Relaxed structures: Fm-3m Ca(100) on Fm-3m BaO(100)

1 cell of Ca(100) on 1 of BaO(100), with [01-1] along [011]; the film is strained by −0.7% and −0.7% in the plane and +0.8% along its normal. The learned potential PET-MAD placed the film on the substrate, for up to three pairs of terminations. DFT then relaxed up to 6 Å on each side of the interface, with the rest of the substrate held and the rest of the film rigid, and the same atoms of each slab alone.

The interface (Ba7Ca5O7), relaxed in r2SCAN+rVV10:
19
Lattice="3.9007 0 0 0 3.9007 0 0 0 43.2" pbc="T T F"
Ba 3.9 3.9 6.623
O 1.946 1.942 6.761
O 3.893 0.004 9.294
Ba 1.953 1.954 9.353
Ba 0 0 12.133
O 1.95 1.95 12.133
O 0 0 14.891
Ba 1.95 1.95 14.891
Ba 0 0 17.649
O 1.95 1.95 17.649
Ba 1.953 1.949 20.351
O 0.005 0 20.459
Ba 0.008 3.894 23.096
O 1.953 1.949 23.36
Ca 1.956 1.946 25.638
Ca 0.008 3.895 28.334
Ca 1.958 1.944 31.105
Ca 0.005 3.891 33.892
Ca 1.957 1.936 36.603

The strained slab of Fm-3m Ca(100) alone (Ca5), relaxed in r2SCAN+rVV10:
5
Lattice="3.9007 0 0 0 3.9007 0 0 0 24" pbc="T T F"
Ca 1.959 1.935 6.502
Ca 0.008 3.89 9.214
Ca 1.961 1.943 11.999
Ca 0.007 3.89 14.786
Ca 1.959 1.935 17.498
